Relaxed structures from a DFT study of these cases:
- the reaction Zn* + Htfac(g) → Zn(tfac)* + H* (on O) (tfac = trifluoroacetylacetonate) at a top Zn atom (originally bonded to 3 O) on bare wurtzite ZnO(10-10)
- a top Zn atom (originally bonded to 3 O) carrying 1 tfac (the surface has 1 H on its O atoms; tfac = trifluoroacetylacetonate) on bare wurtzite ZnO(10-10)

They can include metastable forms and reference structures, such as a clean host or a free molecule. Learned potentials proposed many of the starting structures, and made any amorphous part.

A slab (C5F3H5O66Zn64), relaxed in r2SCAN+rVV10 with the first 64 atoms held:
143
Lattice="12.232 0 0 -5.4269 10.9622 0 0 0 30" pbc="T T F"
O 2.527 0.332 6
O 8.643 0.332 6
O 4.228 3.072 6
O 10.344 3.072 6
O -0.187 5.813 6
O 5.929 5.813 6
O 1.514 8.554 6
O 7.63 8.554 6
Zn 0.992 1.289 6.344
Zn 7.108 1.289 6.344
Zn 2.693 4.03 6.344
Zn 8.809 4.03 6.344
Zn -1.722 6.77 6.344
Zn 4.394 6.77 6.344
Zn -0.02 9.511 6.344
Zn 6.096 9.511 6.344
Zn 3.892 1.382 6.815
Zn 10.008 1.382 6.815
Zn -0.522 4.123 6.815
Zn 5.593 4.123 6.815
Zn 1.179 6.863 6.815
Zn 7.295 6.863 6.815
Zn -3.236 9.604 6.815
Zn 2.88 9.604 6.815
O 5.562 0.35 6.964
O 11.678 0.35 6.964
O 1.147 3.091 6.964
O 7.263 3.091 6.964
O 2.848 5.832 6.964
O 8.964 5.832 6.964
O -1.566 8.572 6.964
O 4.55 8.572 6.964
O 3.349 1.715 8.765
O 9.465 1.715 8.765
O -1.066 4.455 8.765
O 5.05 4.455 8.765
O 0.635 7.196 8.765
O 6.751 7.196 8.765
O -3.779 9.936 8.765
O 2.336 9.936 8.765
Zn 6.102 0.01 8.878
Zn 12.218 0.01 8.878
Zn 1.687 2.75 8.878
Zn 7.803 2.75 8.878
Zn 3.389 5.491 8.878
Zn 9.505 5.491 8.878
Zn -1.026 8.231 8.878
Zn 5.09 8.231 8.878
Zn 3.021 0.02 9.675
Zn 9.136 0.02 9.675
Zn 4.722 2.76 9.675
Zn 10.838 2.76 9.675
Zn 0.307 5.501 9.675
Zn 6.423 5.501 9.675
Zn 2.008 8.242 9.675
Zn 8.124 8.242 9.675
O 0.285 1.722 9.758
O 6.401 1.722 9.758
O 1.986 4.463 9.758
O 8.102 4.463 9.758
O -2.428 7.203 9.758
O 3.688 7.203 9.758
O -0.727 9.944 9.758
O 5.389 9.944 9.758
O 7.586 8.575 11.53
O 2.502 0.34 11.566
O 8.59 0.357 11.553
Zn 0.828 1.384 11.637
O 4.219 3.094 11.588
O 10.31 3.095 11.561
Zn 2.538 4.128 11.645
Zn 8.618 4.12 11.632
O -0.201 5.825 11.565
O 5.9 5.826 11.553
Zn -1.873 6.864 11.609
Zn 4.229 6.865 11.638
O 1.463 8.567 11.559
Zn -0.206 9.625 11.636
Zn 5.918 9.614 11.639
Zn 6.907 1.4 11.653
Zn 9.994 1.379 12.435
Zn -0.509 4.107 12.431
Zn 1.201 6.855 12.442
Zn 7.299 6.872 12.447
Zn 2.858 9.611 12.435
O 11.666 0.357 12.541
Zn 3.884 1.38 12.473
Zn 5.61 4.154 12.514
O 8.98 5.836 12.513
O -1.579 8.551 12.543
O 4.52 8.579 12.528
Zn -3.267 9.581 12.459
O 5.548 0.336 12.574
O 1.154 3.082 12.561
O 7.259 3.086 12.561
O 2.857 5.823 12.576
O 9.447 1.716 14.346
O 6.784 7.204 14.278
O -3.784 9.883 14.323
O 3.356 1.688 14.401
O -1.077 4.49 14.35
O 5.121 4.489 14.431
Zn 9.42 5.435 14.381
O 0.605 7.201 14.365
Zn 5.108 8.211 14.439
Zn -1.025 8.298 14.412
O 2.311 9.938 14.353
Zn 0.008 0.007 14.469
Zn 6.059 0.011 14.534
Zn 1.692 2.731 14.511
Zn 7.766 2.77 14.519
Zn 3.436 5.488 14.53
Zn -1.244 2.667 14.943
Zn 0.52 5.372 14.922
Zn 3.881 10.864 14.94
Zn 4.887 2.682 15.005
Zn 2.181 8.131 14.962
Zn -2.312 10.846 15.05
O 0.29 1.708 15.32
O 6.416 1.697 15.337
O 2.043 4.432 15.314
O 8.141 4.445 15.323
Zn 6.574 5.508 15.3
O -2.481 7.216 15.324
O 3.73 7.206 15.318
O 5.427 9.917 15.277
Zn 7.963 8.26 15.401
O -0.735 9.908 15.361
H -2.259 7.054 16.249
O 6.927 6.789 16.88
O -4.17 9.356 17.036
F 4.822 5.327 17.393
H 0.107 0.682 17.588
C 6.111 7.306 17.708
C 7.104 9.562 17.843
C 5.029 6.354 18.242
C 6.144 8.59 18.212
C -5.212 10.938 18.42
F 3.857 6.953 18.462
H 1.159 0.216 18.914
H 5.369 8.881 18.905
H 11.625 0.093 19.123
F 5.433 5.816 19.41

A slab (C5F3H5O66Zn64), relaxed in r2SCAN+rVV10 with the first 64 atoms held:
143
Lattice="12.232 0 0 -5.4269 10.9622 0 0 0 30" pbc="T T F"
O 2.527 0.332 6
O 8.643 0.332 6
O 4.228 3.072 6
O 10.344 3.072 6
O -0.187 5.813 6
O 5.929 5.813 6
O 1.514 8.554 6
O 7.63 8.554 6
Zn 0.992 1.289 6.344
Zn 7.108 1.289 6.344
Zn 2.693 4.03 6.344
Zn 8.809 4.03 6.344
Zn -1.722 6.77 6.344
Zn 4.394 6.77 6.344
Zn -0.02 9.511 6.344
Zn 6.096 9.511 6.344
Zn 3.892 1.382 6.815
Zn 10.008 1.382 6.815
Zn -0.522 4.123 6.815
Zn 5.593 4.123 6.815
Zn 1.179 6.863 6.815
Zn 7.295 6.863 6.815
Zn -3.236 9.604 6.815
Zn 2.88 9.604 6.815
O 5.562 0.35 6.964
O 11.678 0.35 6.964
O 1.147 3.091 6.964
O 7.263 3.091 6.964
O 2.848 5.832 6.964
O 8.964 5.832 6.964
O -1.566 8.572 6.964
O 4.55 8.572 6.964
O 3.349 1.715 8.765
O 9.465 1.715 8.765
O -1.066 4.455 8.765
O 5.05 4.455 8.765
O 0.635 7.196 8.765
O 6.751 7.196 8.765
O -3.779 9.936 8.765
O 2.336 9.936 8.765
Zn 6.102 0.01 8.878
Zn 12.218 0.01 8.878
Zn 1.687 2.75 8.878
Zn 7.803 2.75 8.878
Zn 3.389 5.491 8.878
Zn 9.505 5.491 8.878
Zn -1.026 8.231 8.878
Zn 5.09 8.231 8.878
Zn 3.021 0.02 9.675
Zn 9.136 0.02 9.675
Zn 4.722 2.76 9.675
Zn 10.838 2.76 9.675
Zn 0.307 5.501 9.675
Zn 6.423 5.501 9.675
Zn 2.008 8.242 9.675
Zn 8.124 8.242 9.675
O 0.285 1.722 9.758
O 6.401 1.722 9.758
O 1.986 4.463 9.758
O 8.102 4.463 9.758
O -2.428 7.203 9.758
O 3.688 7.203 9.758
O -0.727 9.944 9.758
O 5.389 9.944 9.758
O 7.586 8.576 11.529
O 2.503 0.341 11.566
O 8.59 0.358 11.554
Zn 0.828 1.385 11.637
O 4.22 3.094 11.589
O 10.31 3.095 11.561
Zn 2.539 4.129 11.645
Zn 8.618 4.119 11.632
O -0.201 5.825 11.565
O 5.899 5.826 11.553
Zn -1.873 6.864 11.609
Zn 4.229 6.866 11.639
O 1.464 8.568 11.559
Zn -0.205 9.625 11.635
Zn 5.918 9.614 11.639
Zn 6.906 1.401 11.653
Zn 9.994 1.379 12.435
Zn -0.509 4.107 12.431
Zn 1.201 6.856 12.442
Zn 7.299 6.872 12.445
Zn 2.857 9.613 12.436
O 11.666 0.358 12.541
Zn 3.884 1.38 12.475
Zn 5.609 4.155 12.516
O 8.98 5.835 12.513
O -1.579 8.551 12.542
O 4.519 8.58 12.529
Zn -3.267 9.582 12.458
O 5.548 0.336 12.575
O 1.155 3.082 12.561
O 7.259 3.087 12.562
O 2.857 5.824 12.576
O 9.447 1.717 14.348
O 6.785 7.205 14.277
O -3.783 9.883 14.321
O 3.356 1.689 14.403
O -1.079 4.489 14.35
O 5.12 4.49 14.433
Zn 9.417 5.434 14.381
O 0.606 7.202 14.365
Zn 5.109 8.212 14.439
Zn -1.023 8.3 14.411
O 2.312 9.937 14.355
Zn 0.008 0.007 14.468
Zn 6.059 0.01 14.535
Zn 1.693 2.733 14.511
Zn 7.767 2.77 14.521
Zn 3.434 5.488 14.529
Zn -1.242 2.666 14.944
Zn 0.516 5.373 14.922
Zn 3.882 10.864 14.941
Zn 4.888 2.683 15.005
Zn 2.184 8.13 14.963
Zn -2.315 10.847 15.055
O 0.292 1.707 15.321
O 6.417 1.696 15.338
O 2.041 4.434 15.315
O 8.138 4.447 15.325
Zn 6.573 5.512 15.299
O -2.478 7.214 15.322
O 3.733 7.205 15.319
O 5.428 9.917 15.279
Zn 7.967 8.26 15.4
O -0.736 9.909 15.362
H -2.258 7.054 16.248
O 6.941 6.804 16.876
O -4.148 9.366 17.031
F 4.842 5.342 17.402
H 0.125 0.693 17.594
C 6.132 7.321 17.711
C 7.133 9.573 17.846
C 5.049 6.372 18.249
C 6.174 8.603 18.22
C -5.176 10.949 18.424
F 3.877 6.973 18.465
H 1.203 0.229 18.901
H 5.404 8.894 18.919
H 11.674 0.102 19.141
F 5.451 5.837 19.419

A slab (C5F3H5O66Zn64), relaxed in r2SCAN+rVV10 with the first 64 atoms held:
143
Lattice="12.232 0 0 -5.4269 10.9622 0 0 0 30" pbc="T T F"
O 2.527 0.332 6
O 8.643 0.332 6
O 4.228 3.072 6
O 10.344 3.072 6
O -0.187 5.813 6
O 5.929 5.813 6
O 1.514 8.554 6
O 7.63 8.554 6
Zn 0.992 1.289 6.344
Zn 7.108 1.289 6.344
Zn 2.693 4.03 6.344
Zn 8.809 4.03 6.344
Zn -1.722 6.77 6.344
Zn 4.394 6.77 6.344
Zn -0.02 9.511 6.344
Zn 6.096 9.511 6.344
Zn 3.892 1.382 6.815
Zn 10.008 1.382 6.815
Zn -0.522 4.123 6.815
Zn 5.593 4.123 6.815
Zn 1.179 6.863 6.815
Zn 7.295 6.863 6.815
Zn -3.236 9.604 6.815
Zn 2.88 9.604 6.815
O 5.562 0.35 6.964
O 11.678 0.35 6.964
O 1.147 3.091 6.964
O 7.263 3.091 6.964
O 2.848 5.832 6.964
O 8.964 5.832 6.964
O -1.566 8.572 6.964
O 4.55 8.572 6.964
O 3.349 1.715 8.765
O 9.465 1.715 8.765
O -1.066 4.455 8.765
O 5.05 4.455 8.765
O 0.635 7.196 8.765
O 6.751 7.196 8.765
O -3.779 9.936 8.765
O 2.336 9.936 8.765
Zn 6.102 0.01 8.878
Zn 12.218 0.01 8.878
Zn 1.687 2.75 8.878
Zn 7.803 2.75 8.878
Zn 3.389 5.491 8.878
Zn 9.505 5.491 8.878
Zn -1.026 8.231 8.878
Zn 5.09 8.231 8.878
Zn 3.021 0.02 9.675
Zn 9.136 0.02 9.675
Zn 4.722 2.76 9.675
Zn 10.838 2.76 9.675
Zn 0.307 5.501 9.675
Zn 6.423 5.501 9.675
Zn 2.008 8.242 9.675
Zn 8.124 8.242 9.675
O 0.285 1.722 9.758
O 6.401 1.722 9.758
O 1.986 4.463 9.758
O 8.102 4.463 9.758
O -2.428 7.203 9.758
O 3.688 7.203 9.758
O -0.727 9.944 9.758
O 5.389 9.944 9.758
O 5.886 5.837 11.529
O 2.501 0.324 11.589
O 8.604 0.366 11.559
Zn 0.829 1.374 11.645
Zn 6.916 1.393 11.636
O 4.205 3.085 11.565
O 10.324 3.074 11.565
Zn 2.528 4.124 11.637
Zn 8.652 4.113 11.609
O -0.226 5.828 11.56
Zn -1.894 6.891 11.632
Zn 4.216 6.873 11.639
O 1.464 8.584 11.553
O 7.603 8.569 11.553
Zn 5.931 9.606 11.638
Zn -0.216 9.631 11.653
Zn 10.023 1.36 12.441
Zn -0.505 4.112 12.431
Zn 1.171 6.873 12.435
Zn 7.286 6.85 12.445
Zn 2.86 9.615 12.436
Zn 3.888 1.386 12.475
O 7.27 3.101 12.541
Zn 5.597 4.155 12.457
O 2.829 5.829 12.541
O 8.962 5.805 12.513
O 4.523 8.586 12.528
Zn -3.26 9.571 12.516
O 11.683 0.335 12.576
O 5.561 0.359 12.574
O 1.152 3.078 12.562
O -1.571 8.567 12.562
O 5.096 4.486 14.32
O 0.627 7.214 14.347
O 6.759 7.165 14.276
O 3.379 1.725 14.403
O 9.449 1.741 14.365
Zn 7.742 2.714 14.411
O -1.1 4.452 14.35
Zn -2.716 5.588 14.381
Zn 5.113 8.221 14.438
O -3.777 9.859 14.434
O 2.324 9.96 14.354
Zn 6.078 0.044 14.535
Zn 1.705 2.752 14.511
Zn 3.398 5.469 14.468
Zn -1.064 8.253 14.521
Zn 6.813 10.927 14.53
Zn -1.182 2.629 14.921
Zn 0.459 5.411 14.943
Zn 2.193 8.141 14.941
Zn -2.263 10.874 15.006
Zn 3.886 10.878 14.961
Zn 4.889 2.743 15.055
O 0.337 1.681 15.314
O 2 4.462 15.321
O 8.067 4.499 15.32
O -2.399 7.173 15.325
O 3.729 7.177 15.279
Zn 8.183 8.103 15.3
O -0.701 9.939 15.338
O 5.403 9.902 15.317
O 6.428 1.741 15.361
Zn 6.337 5.638 15.397
H 8.306 4.373 16.246
O 7.186 7.199 16.875
O 5.405 5.032 17.029
F -4.671 9.726 17.408
H 2.837 5.06 17.601
C 6.365 7.689 17.714
C 4.798 5.787 17.849
C 5.238 7.078 18.224
C 6.73 9.081 18.253
C 3.533 5.241 18.428
F 5.669 9.862 18.467
H 3.738 4.27 18.884
H 4.636 7.636 18.926
H 3.079 5.903 19.162
F 7.385 8.959 19.424

A slab (C5F3H5O66Zn64), relaxed in r2SCAN+rVV10 with the first 64 atoms held:
143
Lattice="12.232 0 0 -5.4269 10.9622 0 0 0 30" pbc="T T F"
O 2.527 0.332 6
O 8.643 0.332 6
O 4.228 3.072 6
O 10.344 3.072 6
O -0.187 5.813 6
O 5.929 5.813 6
O 1.514 8.554 6
O 7.63 8.554 6
Zn 0.992 1.289 6.344
Zn 7.108 1.289 6.344
Zn 2.693 4.03 6.344
Zn 8.809 4.03 6.344
Zn -1.722 6.77 6.344
Zn 4.394 6.77 6.344
Zn -0.02 9.511 6.344
Zn 6.096 9.511 6.344
Zn 3.892 1.382 6.815
Zn 10.008 1.382 6.815
Zn -0.522 4.123 6.815
Zn 5.593 4.123 6.815
Zn 1.179 6.863 6.815
Zn 7.295 6.863 6.815
Zn -3.236 9.604 6.815
Zn 2.88 9.604 6.815
O 5.562 0.35 6.964
O 11.678 0.35 6.964
O 1.147 3.091 6.964
O 7.263 3.091 6.964
O 2.848 5.832 6.964
O 8.964 5.832 6.964
O -1.566 8.572 6.964
O 4.55 8.572 6.964
O 3.349 1.715 8.765
O 9.465 1.715 8.765
O -1.066 4.455 8.765
O 5.05 4.455 8.765
O 0.635 7.196 8.765
O 6.751 7.196 8.765
O -3.779 9.936 8.765
O 2.336 9.936 8.765
Zn 6.102 0.01 8.878
Zn 12.218 0.01 8.878
Zn 1.687 2.75 8.878
Zn 7.803 2.75 8.878
Zn 3.389 5.491 8.878
Zn 9.505 5.491 8.878
Zn -1.026 8.231 8.878
Zn 5.09 8.231 8.878
Zn 3.021 0.02 9.675
Zn 9.136 0.02 9.675
Zn 4.722 2.76 9.675
Zn 10.838 2.76 9.675
Zn 0.307 5.501 9.675
Zn 6.423 5.501 9.675
Zn 2.008 8.242 9.675
Zn 8.124 8.242 9.675
O 0.285 1.722 9.758
O 6.401 1.722 9.758
O 1.986 4.463 9.758
O 8.102 4.463 9.758
O -2.428 7.203 9.758
O 3.688 7.203 9.758
O -0.727 9.944 9.758
O 5.389 9.944 9.758
O 7.6 8.575 11.537
O 2.5 0.323 11.57
O 8.597 0.362 11.56
Zn 0.831 1.368 11.64
Zn 6.912 1.391 11.635
O 4.202 3.088 11.576
O 10.313 3.083 11.559
Zn 2.518 4.127 11.642
Zn 8.639 4.118 11.613
O -0.217 5.826 11.564
O 5.899 5.842 11.555
Zn -1.888 6.885 11.628
Zn 4.222 6.879 11.642
O 1.471 8.575 11.555
Zn 5.933 9.612 11.639
Zn -0.21 9.622 11.652
Zn 10.023 1.363 12.425
Zn -0.51 4.11 12.43
Zn 2.867 9.605 12.435
Zn 3.878 1.371 12.461
O 7.249 3.106 12.541
Zn 5.581 4.159 12.465
O 8.956 5.811 12.509
Zn 1.174 6.87 12.451
Zn 7.297 6.886 12.468
O 4.535 8.585 12.539
Zn -3.245 9.56 12.495
O 11.678 0.345 12.564
O 5.558 0.354 12.573
O 1.145 3.072 12.557
O 2.842 5.828 12.551
O -1.555 8.553 12.564
O 9.448 1.749 14.342
O -1.104 4.455 14.346
O 6.806 7.228 14.313
O 2.314 9.937 14.35
O 3.35 1.693 14.385
Zn 7.741 2.691 14.397
O 5.086 4.455 14.385
Zn -2.71 5.607 14.372
O 0.629 7.215 14.365
O -3.777 9.866 14.358
Zn 6.067 0.009 14.529
Zn 1.686 2.734 14.508
Zn 3.379 5.476 14.493
Zn -1.082 8.241 14.538
Zn 5.138 8.254 14.462
Zn -5.4 10.921 14.51
Zn -1.189 2.632 14.917
Zn 3.853 10.894 14.935
Zn 4.873 2.655 15.006
Zn 0.453 5.408 14.955
Zn 2.21 8.12 14.961
Zn -2.294 10.837 15.019
Zn 6.371 5.59 15.246
O 0.318 1.675 15.334
O 1.99 4.445 15.294
O 8.086 4.469 15.285
O -2.426 7.17 15.346
O 3.767 7.179 15.284
O -0.714 9.931 15.35
O 5.383 9.956 15.304
O 6.434 1.716 15.353
Zn 8.174 8.14 15.439
H 8.297 4.4 16.224
O 6.731 6.454 16.974
O -4.47 9.163 17.051
F 4.517 5.066 17.311
H -0.127 0.473 17.555
C 5.83 7.02 17.682
C 6.746 9.33 17.775
C 5.793 8.327 18.104
C 4.723 6.079 18.183
F 3.551 6.68 18.394
C 6.574 10.7 18.357
H 4.956 8.624 18.718
H 5.622 10.825 18.869
H -4.847 10.882 19.068
F 5.102 5.51 19.345
